Relaxed structures from a DFT study of these cases:
- a Si dangling bond (backed by one Ge, one O and one Si) with added Br near the interface of HfO2/SiO2 on Si0.75Ge0.25(001) strained to Si
- a Si dangling bond (backed by one Ge, one O and one Si) near the interface of HfO2/SiO2 on Si0.75Ge0.25(001) strained to Si

They can include metastable forms and reference structures, such as a clean host or a free molecule. Learned potentials proposed many of the starting structures, and made any amorphous part.

A periodic cell (BrGe22H3Hf33O130Si100), relaxed in r2SCAN:
289
Lattice="10.8885 0 0 0 10.8885 0 1.0626 -0.3853 38.1647" pbc="T T T"
O 2.844 2.759 0.079
O 8.314 8.128 0.128
Si 4.048 3.858 0.224
Si 9.476 9.267 0.202
Si 1.594 1.744 0.325
Si 1.998 7.052 0.293
Si 4.071 9.382 0.276
Si 7.205 6.975 0.401
Si 7.502 1.797 0.485
Si 9.143 3.564 0.483
Ge 2.827 0.05 1.535
Si 0.244 8.132 1.497
Si 8.514 0.045 1.633
Si 5.677 2.769 1.606
Si 3.069 5.5 1.637
Ge 5.588 8.174 1.626
Ge 8.303 5.382 1.73
Ge 0.066 2.746 1.761
Si 4.294 1.367 2.931
Ge 1.557 4.201 2.99
Si 9.809 6.781 2.955
Si 1.522 9.514 2.966
Ge 7.02 9.606 2.964
Si 6.917 4.084 3.131
Si 4.336 6.799 3.106
Si 9.766 1.285 3.171
Ge 2.932 2.726 4.349
Ge 8.403 8.15 4.34
Si 5.613 0.032 4.365
Si 8.346 2.704 4.423
Si 0.201 5.495 4.424
Si 2.913 8.191 4.364
Si 5.651 5.465 4.51
Si 0.259 10.834 4.464
Si 6.976 1.356 5.745
Si 1.567 6.838 5.742
Si 1.59 1.357 5.796
Si 4.258 4.095 5.777
Si 9.736 4.086 5.772
Si 7.043 6.822 5.817
Si 4.288 9.54 5.761
Si 9.741 9.507 5.767
Ge 8.354 -0.01 7.127
Ge 5.61 2.704 7.133
Si 2.968 0.032 7.158
Si 0.211 2.721 7.151
Ge 2.904 5.469 7.152
Si 8.412 5.462 7.162
Ge 11.069 8.128 7.155
Si 5.659 8.187 7.158
Si 9.738 1.355 8.512
Si 1.544 4.092 8.542
Ge 6.999 4.106 8.524
Si 4.315 6.81 8.531
Ge 1.575 9.541 8.519
Si 4.294 1.361 8.581
Si 9.726 6.786 8.592
Si 7.009 9.526 8.559
Si 5.688 0.017 9.93
Si 11.039 -0.03 9.879
Ge 8.354 2.683 9.932
Si 2.951 2.783 9.898
Si 11.097 5.434 9.944
Si 5.631 5.457 9.922
Ge 2.966 8.162 9.948
Si 8.365 8.171 9.938
Si 1.561 1.349 11.096
Si 4.316 4.115 11.35
Si 9.699 4.091 11.268
Si 1.568 6.789 11.321
Si 6.977 6.815 11.269
Si 4.375 9.546 11.289
Si 9.708 9.529 11.344
Si 7.002 1.332 11.39
Ge 2.954 0.086 12.512
Ge 11.042 2.59 12.489
Si 2.989 5.533 12.708
Ge 8.315 5.451 12.669
Ge 5.684 8.168 12.744
Si 11.108 8.164 12.678
Si 8.342 -0.041 12.786
Si 5.666 2.731 12.753
Ge 1.58 3.98 13.791
Si 1.645 9.579 13.896
Si 9.717 6.834 14.042
Si 4.295 1.329 14.061
Si 9.761 1.304 14.063
Si 6.979 4.099 14.168
Si 4.229 6.933 14.21
Ge 7.054 9.5 14.334
Si 10.907 5.135 15.055
Si 2.642 2.475 15.233
Si 0.531 0.161 15.307
Si 8.713 2.96 15.325
Si 3.291 8.835 15.386
Si 5.1 10.442 15.387
Si 5.832 5.763 15.455
Si 8.265 7.812 15.634
O 1.566 1.353 15.736
O 9.851 4.092 15.783
O 7.07 6.737 15.901
Br 1.534 6.205 16.332
O 3.056 3.263 16.587
O 8.186 2.198 16.671
O 11.166 10.26 16.729
H 5.355 0.002 16.786
O 5.106 5.414 16.874
O 2.573 8.864 16.898
O 8.927 8.055 17.12
Si 1.272 9.421 17.723
O 6.458 3.547 18.033
Si 2.586 3.358 18.134
Si 7.844 2.719 18.168
O 10.045 5.9 18.187
O 1.042 3.892 18.278
Si 5.3 4.651 18.277
Si 9.812 7.495 18.372
O 11.231 8.275 18.401
O 9.202 3.474 18.671
O 2.718 1.889 18.772
O 3.809 4.226 18.788
Si 10.496 4.471 18.834
O 1.881 10.298 18.932
O 7.427 1.507 19.129
O 5.941 5.567 19.452
Si 2.058 0.795 19.741
O 9.014 7.742 19.796
O 0.578 1.37 20.108
O 6.674 10.077 20.15
Si 7.533 0.557 20.419
O 10.721 4.726 20.404
O 9.137 0.291 20.588
Si 6.372 5.192 20.971
O 2.93 0.588 21.079
Si 10.382 1.066 21.239
O 7.817 4.54 21.253
Si 9.192 7.998 21.39
Hf 5.99 8.81 21.476
O 5.267 4.162 21.601
O 6.366 6.668 21.669
O 7.08 1.213 21.817
O 3.239 5.766 21.83
O 10.352 8.969 21.758
Hf 9.703 4.475 22.008
O 10.004 2.432 22.102
O 4.137 8.241 22.053
O 9.316 6.59 22.248
O 7.846 8.573 22.216
O 2.835 3.151 22.349
O 1.536 7.707 22.316
Si 3.874 4.374 22.362
O 11.026 0.293 22.513
Si 3 7.194 22.535
O 5.388 10.283 22.743
Hf 3.137 1.045 22.986
O 11.283 4.829 23.318
Hf 0.679 9.244 23.294
Hf 7.57 6.643 23.494
O 2.572 9.959 23.467
Hf 6.568 0.856 23.705
O 4.899 1.972 23.757
O 1.571 1.823 23.914
O 3.828 4.613 24.019
O 6.458 5.016 23.982
Hf 10.418 1.545 24.14
O 8.847 4.87 24.119
O 8.391 1.985 24.185
O 3.334 7.214 24.211
O 5.87 7.621 24.204
Hf 1.833 3.838 24.344
Hf 4.429 9.196 24.287
O 11.45 7.833 24.826
Hf 10.417 6.039 24.902
O 10.62 10.6 24.902
O 8.716 7.455 24.953
Hf 5.03 5.931 25.148
O 6.207 10.152 25.058
O 3.704 0.351 25.221
Hf 7.489 3.613 25.178
O 10.983 3.088 25.43
O 1.368 5.488 25.639
O 6.567 1.673 25.722
Hf 4.534 2.206 25.898
O 2.706 3.017 26.067
O 5.577 4.019 26.093
Hf 2.146 7.323 26.172
O 3.706 8.78 26.192
O 6.689 6.273 26.488
O 3.75 6.029 26.672
O 8.588 9.768 26.689
O 9.774 5.995 26.776
Hf 6.803 -0.246 26.923
Hf 8.284 7.587 26.949
O 1.441 0.776 27.009
O 1.268 9.12 27.033
Hf 10.507 10.417 26.954
O 7.984 3.757 27.07
Hf 3.006 10.476 27.067
O 9.91 1.452 27.19
Hf 0.926 2.716 27.321
O 4.679 0.883 27.519
O 6.48 8.811 27.72
Hf 6.497 4.913 28.054
O 1.936 6.906 28.235
O 9.96 7.945 28.186
O 7.256 1.127 28.358
O 10.376 3.911 28.366
Hf 8.864 2.492 28.538
O 2.227 3.791 28.483
O 4.893 3.656 28.607
Hf 3.364 5.472 28.653
O 8.008 6.17 28.713
Hf 9.94 5.852 28.914
O 5.211 6.381 29.011
O 2.757 9.721 29.028
O 10.607 10.333 29.037
Hf 0.821 8.509 29.14
Hf 5.587 1.875 29.367
O 0.913 1.864 29.508
O 7.286 3.465 29.565
Hf 5.753 8.321 29.55
O 5.399 10.477 29.823
O 3.718 1.502 30.058
O 11.057 6.932 30.276
O 9.267 1.878 30.434
Hf 2.347 2.964 30.359
O 2.899 5.106 30.541
O 7.369 8.196 30.527
Hf 10.888 0.487 30.746
Hf 3.595 10.356 30.68
O 9.522 4.663 30.896
O 4.387 8.461 31.047
O 0.906 9.356 31.048
O 5.838 2.499 31.398
Hf 7.916 3.237 31.554
O 1.935 0.849 31.761
O 1.041 3.683 31.808
Si 10.562 4.497 32.113
Si 7.696 8.397 32.096
O 3.487 3.371 32.232
O 7.059 4.923 32.226
Hf 11.149 7.862 32.3
O 9.867 0.085 32.434
O 2.377 7.205 32.419
O 9.156 7.837 32.364
O 7.446 9.945 32.465
Hf 2.498 5.177 32.615
Si 4.819 2.593 32.672
O 7.791 1.698 32.787
O 11.218 5.806 32.783
O 6.484 7.584 32.912
O 3.2 9.829 32.86
O 4.25 1.108 33.042
Si 8.393 0.237 33.076
Si 2.737 0.467 33.148
O 4.709 5.934 33.095
Hf 4.039 7.942 33.118
O 9.74 3.575 33.209
Si 6.358 5.93 33.242
O 5.429 3.312 34.004
O 11.185 8.713 34.092
O 1.911 0.771 34.465
O 2.424 5.175 34.577
O 8.248 0.05 34.699
O 7.17 5.828 34.655
Si 9.963 3.422 34.871
O 3.401 7.59 34.975
O 11.491 2.874 35.207
O 8.772 2.492 35.412
O 9.624 4.901 35.413
O 9.245 7.457 35.395
O 3.473 2.534 35.48
Si 5.101 2.787 35.53
Si 10.745 8.125 35.52
Si 1.941 1.954 35.583
Si 8.475 6.048 35.61
Si 2.424 6.427 35.598
Si 7.79 1.224 35.709
O 6.178 1.552 35.663
O 11.805 6.958 35.88
O 5.438 3.78 36.782
O 10.806 9.198 36.77
O 1.847 1.261 37.045
O 2.833 5.848 37.066
O 7.862 5.968 37.112
O 8.113 0.755 37.211
H 5.787 9.569 37.234
H 10.704 3.617 37.331
O 4.019 7.898 37.966

A periodic cell (BrGe22H3Hf33O130Si100), relaxed in HSE06:
289
Lattice="10.8885 0 0 0 10.8885 0 1.0626 -0.3853 38.1647" pbc="T T T"
O 2.846 2.747 0.103
Si 4.047 3.845 0.236
O 8.318 8.121 0.154
Si 9.479 9.257 0.214
Si 1.599 1.73 0.337
Si 2 7.053 0.297
Si 4.07 9.379 0.286
Si 7.206 6.972 0.412
Si 7.497 1.788 0.501
Si 9.133 3.55 0.501
Si 0.247 8.125 1.506
Ge 2.829 0.042 1.551
Si 8.514 0.037 1.639
Si 5.675 2.762 1.621
Si 3.068 5.495 1.637
Ge 5.585 8.168 1.636
Ge 8.3 5.374 1.741
Ge 0.063 2.735 1.767
Si 4.296 1.359 2.942
Ge 1.556 4.197 2.99
Si 9.811 6.773 2.96
Si 1.52 9.506 2.975
Ge 7.019 9.6 2.969
Si 6.913 4.077 3.142
Si 4.334 6.788 3.112
Si 9.765 1.274 3.178
Ge 2.929 2.721 4.35
Ge 8.403 8.142 4.34
Si 5.613 0.025 4.37
Si 8.346 2.697 4.423
Si 0.199 5.487 4.426
Si 2.912 8.183 4.366
Si 5.648 5.457 4.516
Si 0.258 10.825 4.47
Si 6.975 1.35 5.743
Si 1.565 6.831 5.74
Si 1.589 1.351 5.796
Si 4.254 4.088 5.777
Si 9.735 4.078 5.771
Si 7.043 6.816 5.818
Si 4.287 9.533 5.761
Si 9.74 9.5 5.767
Ge 8.353 -0.016 7.124
Si 0.21 2.715 7.147
Ge 5.608 2.697 7.13
Ge 2.901 5.463 7.15
Si 2.968 0.027 7.154
Si 8.411 5.455 7.158
Ge 11.067 8.119 7.152
Si 5.658 8.18 7.155
Si 9.737 1.349 8.506
Si 1.541 4.085 8.537
Ge 6.997 4.1 8.519
Si 4.315 6.804 8.525
Ge 1.574 9.535 8.513
Si 4.292 1.354 8.577
Si 9.723 6.778 8.588
Si 7.007 9.519 8.553
Si 5.686 0.01 9.923
Si 11.036 -0.036 9.869
Ge 8.353 2.676 9.925
Si 2.949 2.778 9.889
Si 11.096 5.427 9.936
Si 5.628 5.451 9.913
Ge 2.966 8.157 9.941
Si 8.362 8.166 9.927
Si 1.559 1.342 11.08
Si 4.314 4.109 11.338
Si 9.698 4.087 11.257
Si 1.566 6.784 11.31
Si 6.973 6.812 11.253
Si 4.376 9.541 11.28
Si 9.705 9.525 11.331
Si 6.999 1.325 11.381
Ge 2.953 0.083 12.496
Ge 11.039 2.581 12.472
Ge 8.312 5.45 12.65
Si 5.662 2.725 12.739
Si 2.991 5.532 12.692
Ge 5.683 8.161 12.734
Si 11.104 8.16 12.66
Si 8.34 -0.047 12.773
Ge 1.582 3.976 13.767
Si 1.642 9.572 13.875
Si 4.293 1.324 14.047
Si 9.759 1.298 14.047
Si 9.711 6.835 14.022
Si 6.978 4.097 14.145
Si 4.228 6.924 14.2
Ge 7.053 9.493 14.318
Si 10.902 5.133 15.022
Si 2.639 2.471 15.214
Si 0.532 0.156 15.283
Si 8.709 2.96 15.3
Si 5.839 5.756 15.44
Si 3.287 8.825 15.36
Si 5.095 10.431 15.362
Si 8.264 7.809 15.622
O 1.561 1.35 15.699
O 9.844 4.094 15.745
O 7.072 6.733 15.877
Br 1.525 6.203 16.291
O 8.181 2.207 16.649
O 3.04 3.253 16.573
O 11.176 10.261 16.706
H 5.348 -0.014 16.762
O 5.128 5.398 16.86
O 2.575 8.858 16.872
O 8.926 8.049 17.106
Si 1.281 9.422 17.698
O 6.454 3.527 18.037
Si 7.849 2.716 18.149
Si 2.579 3.36 18.118
O 10.057 5.909 18.182
O 1.043 3.906 18.269
Si 5.304 4.638 18.265
Si 9.819 7.502 18.358
O 11.235 8.283 18.374
O 9.2 3.486 18.639
O 2.7 1.897 18.766
O 3.809 4.221 18.762
Si 10.495 4.476 18.821
O 1.896 10.299 18.903
O 7.457 1.498 19.11
O 5.938 5.55 19.445
Si 2.052 0.79 19.724
O 9.034 7.754 19.784
O 0.565 1.339 20.094
O 6.667 10.08 20.135
Si 7.53 0.554 20.407
O 10.702 4.711 20.392
O 9.127 0.28 20.6
Si 6.362 5.189 20.967
O 2.92 0.595 21.063
Si 10.377 1.055 21.235
O 7.802 4.541 21.263
Si 9.191 7.992 21.382
Hf 5.985 8.806 21.455
O 5.253 4.17 21.601
O 6.352 6.666 21.658
O 7.066 1.212 21.798
O 3.231 5.774 21.838
O 10.341 8.957 21.786
Hf 9.694 4.471 22.002
O 10.005 2.423 22.092
O 4.14 8.242 22.053
O 9.305 6.58 22.231
O 7.838 8.557 22.192
O 1.543 7.721 22.318
O 2.831 3.163 22.355
Si 3.867 4.384 22.367
O 11.023 0.29 22.51
Si 3.002 7.203 22.539
O 5.408 10.265 22.74
Hf 3.121 1.05 22.97
O 11.263 4.821 23.32
Hf 0.684 9.248 23.299
Hf 7.562 6.641 23.482
O 2.581 9.967 23.459
Hf 6.566 0.858 23.689
O 4.884 1.953 23.744
O 1.562 1.833 23.898
O 3.825 4.618 24.02
O 6.455 5.019 23.99
Hf 10.417 1.553 24.13
O 8.838 4.873 24.112
O 8.386 1.991 24.177
O 3.335 7.223 24.211
O 5.868 7.616 24.209
Hf 1.827 3.844 24.346
Hf 4.434 9.2 24.286
O 11.446 7.837 24.827
Hf 10.409 6.043 24.896
O 8.709 7.444 24.945
O 10.624 10.616 24.903
O 6.205 10.164 25.058
O 3.697 0.35 25.229
Hf 7.483 3.617 25.182
Hf 5.03 5.929 25.157
O 10.986 3.081 25.43
O 1.361 5.496 25.626
O 6.559 1.683 25.699
Hf 4.527 2.199 25.881
O 2.7 3.016 26.059
O 5.572 4.018 26.098
Hf 2.144 7.326 26.174
O 3.697 8.786 26.187
O 6.684 6.273 26.496
O 3.742 6.036 26.674
O 8.594 9.769 26.686
O 9.77 6.001 26.771
Hf 6.811 -0.242 26.919
Hf 8.286 7.584 26.946
O 1.443 0.777 27.02
O 1.269 9.125 27.037
Hf 10.513 10.428 26.955
O 7.972 3.757 27.076
Hf 3.006 10.477 27.074
O 9.916 1.458 27.204
Hf 0.924 2.715 27.325
O 4.68 0.897 27.513
O 6.491 8.824 27.725
Hf 6.498 4.92 28.063
O 1.931 6.906 28.232
O 9.963 7.937 28.184
O 7.25 1.139 28.348
O 10.373 3.915 28.366
Hf 8.861 2.499 28.542
O 2.229 3.788 28.484
O 4.897 3.675 28.628
Hf 3.364 5.472 28.654
O 8.011 6.176 28.711
Hf 9.943 5.859 28.909
O 5.205 6.395 29.011
O 2.76 9.72 29.035
O 10.611 10.329 29.034
Hf 0.82 8.51 29.139
Hf 5.586 1.881 29.366
O 0.912 1.868 29.521
O 7.287 3.464 29.573
Hf 5.758 8.332 29.554
O 5.395 10.482 29.813
O 3.721 1.506 30.061
O 11.053 6.935 30.274
O 9.258 1.869 30.43
Hf 2.348 2.969 30.363
O 2.887 5.103 30.538
O 7.37 8.211 30.537
Hf 10.884 0.484 30.745
Hf 3.6 10.364 30.685
O 9.533 4.643 30.919
O 0.893 9.354 31.047
O 4.403 8.479 31.058
O 5.846 2.49 31.407
Hf 7.92 3.234 31.561
O 1.939 0.839 31.762
O 1.056 3.681 31.823
Si 10.575 4.487 32.13
Si 7.706 8.403 32.102
O 3.503 3.382 32.223
O 7.066 4.917 32.247
Hf 11.153 7.858 32.303
O 9.872 0.091 32.437
O 2.39 7.208 32.422
O 9.164 7.842 32.361
O 7.458 9.947 32.481
Hf 2.509 5.181 32.617
Si 4.821 2.592 32.675
O 7.807 1.699 32.796
O 11.234 5.804 32.776
O 6.501 7.585 32.917
O 3.208 9.834 32.862
O 4.243 1.113 33.039
Si 8.404 0.24 33.086
O 4.727 5.947 33.104
Hf 4.049 7.946 33.124
Si 2.736 0.467 33.15
O 9.77 3.573 33.237
Si 6.374 5.935 33.253
O 5.421 3.301 34.014
O 11.182 8.702 34.099
O 1.912 0.774 34.465
O 2.437 5.189 34.577
O 8.259 0.052 34.707
O 7.182 5.837 34.665
Si 9.979 3.416 34.896
O 3.415 7.598 34.979
O 11.504 2.869 35.241
O 8.792 2.481 35.427
O 9.623 4.89 35.437
O 9.261 7.445 35.411
O 3.481 2.516 35.496
Si 5.106 2.772 35.538
Si 10.755 8.119 35.53
Si 1.95 1.94 35.598
Si 8.482 6.044 35.625
Si 2.44 6.436 35.6
Si 7.801 1.222 35.718
O 6.191 1.548 35.662
O 11.824 6.965 35.886
O 5.439 3.756 36.796
O 10.809 9.185 36.784
O 1.865 1.237 37.052
O 2.844 5.857 37.068
O 7.864 5.972 37.122
O 8.109 0.759 37.224
H 5.786 9.566 37.245
H 10.686 3.6 37.346
O 4.014 7.903 37.981
